Relaxed point defects in Cu2GeS3 (Imm2)

Each is one defect in a periodic cell, named by the atoms that it adds and removes. Nearby atoms may have rearranged, and its site needn't be the most stable one. Unless it was free, the lattice is the bulk crystal's, which may come from another functional.

Sn in place of one Cu atom (Cu17Ge9S27Sn, charge +3), relaxed in r2SCAN:
54
Lattice="0 -11.1049 0 -5.6226 -5.5525 -7.9149 5.6226 -5.5525 -7.9149" pbc="T T T"
Ge -0.007 -11.267 -15.779
S -0.002 -20.507 -14.382
S 0.039 -16.545 -14.401
S 0.018 -13.004 -14.442
Cu 1.879 -9.297 -13.159
Ge -2.012 -16.683 -12.96
Ge 2.005 -16.709 -12.977
S 1.85 -14.813 -11.851
S 1.88 -18.557 -11.811
S -1.842 -18.533 -11.801
S -1.861 -14.793 -11.834
S -1.85 -11.102 -11.836
S 1.887 -11.125 -11.818
Cu -0.023 -14.83 -10.557
Cu 3.745 -18.498 -10.546
Ge -3.741 -10.99 -10.495
Ge 3.762 -10.972 -10.492
Cu -0.002 -7.403 -10.502
Ge -0.002 -11.107 -10.358
S -3.544 -12.955 -9.299
S 3.581 -12.944 -9.307
S -3.735 -16.625 -9.198
S 0.007 -16.632 -9.172
S 3.741 -16.622 -9.197
S 0.017 -12.99 -9.212
S -3.716 -9.21 -9.203
S 0.016 -9.234 -9.192
S 3.757 -9.206 -9.183
Cu -1.873 -9.25 -7.935
Cu 1.854 -9.245 -7.928
Cu -1.802 -12.965 -7.846
Cu 1.794 -12.961 -7.848
Ge -1.862 -5.584 -7.752
Ge 1.849 -5.581 -7.745
S -1.884 -14.809 -6.563
S 1.885 -14.803 -6.563
S -1.864 -7.429 -6.562
S 1.892 -7.424 -6.556
S -1.826 -11.066 -6.549
S 1.854 -11.063 -6.549
Cu -0.023 -14.788 -5.322
Cu -3.739 -7.435 -5.274
Cu -0.011 -7.409 -5.297
Cu 3.731 -7.429 -5.272
Cu 3.685 -3.694 -5.229
Ge -0.001 -11.124 -5.1
S 0.016 -5.517 -3.973
S 0.014 -12.976 -3.922
S -0.013 -9.227 -3.943
Cu -1.908 -9.279 -2.694
Cu 1.842 -9.303 -2.706
Cu 1.862 -12.945 -2.636
Sn 0.014 -7.455 -0.047
Cu 0.006 -3.696 -0.042

Sn in place of one Cu atom (Cu17Ge9S27Sn, charge +1), loosely relaxed in r2SCAN:
54
Lattice="0 -11.1049 0 -5.6226 -5.5525 -7.9149 5.6226 -5.5525 -7.9149" pbc="T T T"
Ge -0.067 -11.31 -15.672
S 0.03 -13.105 -14.435
S -0.136 -20.689 -14.282
S -0.112 -16.429 -14.251
Cu 1.828 -20.364 -13.211
Cu -1.866 -12.905 -13.163
Cu 1.879 -12.966 -13.133
Ge -1.99 -16.57 -12.929
Ge 1.848 -16.613 -12.949
S -1.819 -10.953 -11.894
S -1.92 -18.453 -11.789
S 1.827 -18.521 -11.837
S -1.922 -14.703 -11.772
S 1.956 -11.086 -11.788
S 1.897 -14.756 -11.741
Ge -3.691 -11.055 -10.552
Cu 3.687 -7.421 -10.561
Cu -0.049 -18.466 -10.523
Cu -0.043 -14.753 -10.541
Cu 3.755 -14.799 -10.477
Ge 0.036 -11.075 -10.4
Ge 3.811 -11.112 -10.377
S -3.325 -13.024 -9.648
S -3.816 -16.663 -9.163
S 3.727 -16.664 -9.176
S -0.026 -16.597 -9.18
S 0.18 -12.908 -9.181
S -3.771 -9.285 -9.216
S -0.009 -9.199 -9.208
S 3.731 -9.236 -9.203
S 3.982 -12.951 -9.127
Cu -1.757 -12.922 -7.951
Cu -1.912 -9.251 -7.952
Cu 2.053 -12.904 -7.891
Cu 1.828 -9.229 -7.922
Ge -1.909 -5.575 -7.773
Ge 1.833 -5.562 -7.758
Sn -4.913 -13.048 -7.611
S -1.931 -14.772 -6.623
S 1.786 -14.75 -6.618
S -1.926 -11.074 -6.564
S -1.884 -7.415 -6.571
S 1.855 -11.036 -6.524
S 1.9 -7.398 -6.547
Cu -0.101 -14.788 -5.325
Cu 3.53 -14.645 -5.286
Cu -0.017 -7.392 -5.303
Ge -0.062 -11.127 -5.155
S -0.076 -9.237 -3.986
S 0.003 -5.51 -3.96
S -0.041 -12.97 -3.944
Cu 1.734 -9.471 -2.757
Cu 1.782 -1.878 -2.616
Cu -0.039 -3.766 -0.059

Sn in place of one Cu atom (Cu17Ge9S27Sn, charge +2, atomic moments summing to 0.8 μB), loosely relaxed in r2SCAN:
54
Lattice="0 -11.1049 0 -5.6226 -5.5525 -7.9149 5.6226 -5.5525 -7.9149" pbc="T T T"
Ge -0.01 -11.259 -15.726
S 0.023 -13.038 -14.458
S -0.012 -20.539 -14.38
S 0.002 -16.483 -14.32
Cu -1.877 -12.962 -13.181
Ge 1.937 -16.67 -12.973
Ge -1.947 -16.645 -12.949
S 1.882 -11.076 -11.86
S -1.816 -11.05 -11.872
S -1.848 -18.514 -11.804
S 1.882 -18.533 -11.82
S -1.875 -14.764 -11.806
S 1.875 -14.789 -11.826
Cu -0.014 -14.801 -10.562
Ge -3.691 -11.046 -10.509
Ge 3.731 -11.035 -10.492
Cu -0.001 -7.381 -10.509
Cu 3.745 -7.414 -10.548
Ge 0.014 -11.096 -10.381
S -3.434 -12.986 -9.405
S 3.51 -12.972 -9.36
S -3.751 -16.651 -9.182
S 0.013 -16.609 -9.172
S 3.756 -16.646 -9.189
S 0.035 -12.962 -9.209
S -3.725 -9.257 -9.212
S 0.014 -9.221 -9.202
S 3.751 -9.242 -9.204
Cu -1.803 -12.934 -7.851
Cu -1.878 -9.254 -7.942
Cu 1.856 -9.249 -7.934
Cu 1.808 -12.932 -7.826
Ge -1.868 -5.573 -7.758
Ge 1.863 -5.572 -7.751
S -1.873 -14.787 -6.58
S 1.871 -14.788 -6.568
S -1.862 -7.422 -6.568
S 1.905 -7.42 -6.56
S -1.859 -11.061 -6.538
S 1.88 -11.049 -6.526
Cu -3.74 -14.791 -5.289
Cu -0.031 -14.796 -5.307
Cu 3.685 -14.753 -5.27
Cu -3.744 -7.422 -5.269
Cu -0.004 -7.401 -5.299
Ge -0.005 -11.123 -5.114
S 0.026 -5.525 -3.951
S 0.015 -12.975 -3.924
S -0.005 -9.226 -3.949
Cu 1.829 -9.35 -2.696
Cu -1.876 -9.317 -2.685
Cu 1.861 -1.868 -2.627
Sn 0.04 -7.44 -0.095
Cu -0.004 -3.722 -0.065

Sn in place of one Cu atom (Cu17Ge9S27Sn, charge +3), loosely relaxed in HSE06:
54
Lattice="0 -11.1049 0 -5.6226 -5.5525 -7.9149 5.6226 -5.5525 -7.9149" pbc="T T T"
Ge -0.001 -11.243 -15.772
S 0.013 -12.964 -14.46
S 0.009 -20.48 -14.429
S 0.031 -16.58 -14.38
Ge 2.011 -16.698 -12.961
Ge -2.019 -16.679 -12.946
S -1.86 -14.806 -11.857
S 1.85 -14.82 -11.872
S -1.837 -18.524 -11.837
S 1.877 -18.538 -11.839
S -1.868 -11.113 -11.785
S 1.887 -11.129 -11.777
Cu -0.02 -14.854 -10.559
Ge -3.753 -10.976 -10.473
Ge 3.764 -10.966 -10.475
Cu 0.001 -7.39 -10.52
Ge -0.005 -11.105 -10.34
S -3.61 -12.926 -9.29
S 3.627 -12.923 -9.31
S -3.74 -16.633 -9.164
S 3.75 -16.627 -9.165
S 0.008 -12.978 -9.235
S -3.724 -9.219 -9.208
S 0.014 -9.245 -9.214
S 3.759 -9.221 -9.195
S 0.008 -16.64 -9.136
Cu -1.809 -12.966 -7.858
Cu 1.793 -12.961 -7.86
Cu -1.866 -9.263 -7.931
Cu 1.856 -9.258 -7.926
Ge -1.856 -5.582 -7.74
Ge 1.855 -5.578 -7.735
S -1.883 -14.826 -6.582
S 1.891 -14.819 -6.586
S -1.863 -7.414 -6.581
S 1.888 -7.41 -6.578
S -1.84 -11.078 -6.509
S 1.859 -11.077 -6.513
Cu -0.013 -14.785 -5.327
Cu -3.731 -7.428 -5.296
Cu -0.006 -7.415 -5.311
Cu 3.724 -7.42 -5.289
Cu -3.724 -3.751 -5.243
Cu 3.684 -3.72 -5.239
Ge 0.001 -11.12 -5.096
S -0.008 -9.246 -3.961
S 0.014 -12.957 -3.941
S 0.009 -5.519 -3.926
Cu 1.872 -12.944 -2.656
Cu -1.9 -9.304 -2.705
Cu 1.846 -9.321 -2.704
Cu -1.874 -12.944 -2.647
Sn -0.001 -7.422 -0.022
Cu 0.005 -3.697 -0.027

Sn in place of one Cu atom (Cu17Ge9S27Sn, charge +2, atomic moments summing to 0.8 μB), relaxed in HSE06:
54
Lattice="0 -11.1049 0 -5.6226 -5.5525 -7.9149 5.6226 -5.5525 -7.9149" pbc="T T T"
Ge -0.007 -11.266 -15.731
S 0.018 -13.027 -14.477
S -0.01 -20.553 -14.417
S -0.005 -16.486 -14.267
Ge 1.96 -16.652 -12.952
Ge -1.967 -16.626 -12.928
S -1.853 -18.495 -11.83
S 1.877 -18.511 -11.843
S -1.876 -14.766 -11.813
S 1.88 -14.79 -11.833
S -1.821 -11.056 -11.837
S 1.877 -11.081 -11.82
Cu -0.009 -14.813 -10.555
Cu -0.002 -18.484 -10.525
Ge -3.7 -11.029 -10.505
Ge 3.743 -11.017 -10.486
Ge 0.01 -11.086 -10.368
S -3.477 -12.973 -9.429
S 3.561 -12.95 -9.369
S 3.753 -16.655 -9.154
S 0.031 -12.939 -9.23
S -3.728 -9.274 -9.223
S 3.754 -9.257 -9.216
S 0.015 -9.236 -9.219
S -3.751 -16.66 -9.149
S 0.01 -16.623 -9.139
Sn -5.567 -12.964 -7.982
Cu -1.811 -12.929 -7.867
Cu -1.871 -9.259 -7.94
Cu 1.859 -9.256 -7.931
Cu 1.818 -12.922 -7.843
Ge -1.862 -5.565 -7.745
Ge 1.861 -5.566 -7.738
S -1.873 -14.805 -6.598
S 1.869 -14.804 -6.593
S -1.865 -7.403 -6.587
S 1.899 -7.402 -6.578
S -1.862 -11.066 -6.504
S 1.876 -11.054 -6.491
Cu -3.733 -14.797 -5.289
Cu -0.024 -14.799 -5.308
Cu 3.681 -14.762 -5.278
Cu -3.74 -7.415 -5.284
Cu -0.003 -7.41 -5.315
Cu 3.743 -7.405 -5.279
Ge -0.003 -11.125 -5.105
S -0.009 -9.253 -3.973
S 0.012 -12.958 -3.938
S 0.016 -5.537 -3.919
Cu 1.824 -9.375 -2.706
Cu -1.866 -9.337 -2.685
Cu -1.878 -1.86 -2.647
Cu 1.863 -1.867 -2.64
Cu -0.001 -3.742 -0.058

Sn in place of one Cu atom (Cu17Ge9S27Sn, charge +1), loosely relaxed in HSE06:
54
Lattice="0 -11.1049 0 -5.6226 -5.5525 -7.9149 5.6226 -5.5525 -7.9149" pbc="T T T"
Ge -0.065 -11.306 -15.665
S 0.024 -13.093 -14.463
S -0.131 -20.69 -14.311
S -0.116 -16.406 -14.212
Cu -1.864 -12.912 -13.168
Cu 1.835 -9.284 -13.198
Cu 1.875 -12.97 -13.148
Ge 1.849 -16.601 -12.938
Ge -2.004 -16.547 -12.909
S 1.814 -18.5 -11.869
S -1.788 -10.966 -11.866
S -1.919 -18.429 -11.812
S -1.949 -14.709 -11.76
S 1.901 -14.772 -11.745
S 1.966 -11.104 -11.75
Cu 3.679 -18.524 -10.581
Ge -3.682 -11.054 -10.556
Cu -0.048 -18.469 -10.532
Cu -0.047 -14.756 -10.539
Cu 3.769 -14.798 -10.459
Ge 0.046 -11.062 -10.391
Ge 3.835 -11.102 -10.365
S -3.346 -13.024 -9.685
S 0.169 -12.884 -9.201
S -3.762 -9.315 -9.24
S -0.004 -9.219 -9.22
S 3.726 -9.25 -9.223
S -3.819 -16.683 -9.122
S 3.724 -16.674 -9.14
S -0.028 -16.605 -9.146
S 4.023 -12.92 -9.116
Cu -1.765 -12.916 -7.977
Cu -1.903 -9.263 -7.95
Cu 2.058 -12.9 -7.913
Cu 1.835 -9.24 -7.915
Ge -1.906 -5.567 -7.758
Ge 1.835 -5.557 -7.743
Sn -4.887 -13.01 -7.602
S -1.947 -14.783 -6.647
S 1.782 -14.77 -6.639
S -1.889 -7.397 -6.589
S 1.9 -7.379 -6.56
S -1.949 -11.084 -6.527
S 1.844 -11.046 -6.485
Cu -0.106 -14.784 -5.332
Cu 3.533 -14.653 -5.287
Cu -0.018 -7.392 -5.318
Ge -0.071 -11.123 -5.144
S -0.047 -12.949 -3.958
S -0.091 -9.256 -4.01
S 0.009 -5.509 -3.937
Cu 1.709 -9.496 -2.747
Cu 1.789 -1.882 -2.63
Cu -0.032 -3.768 -0.077
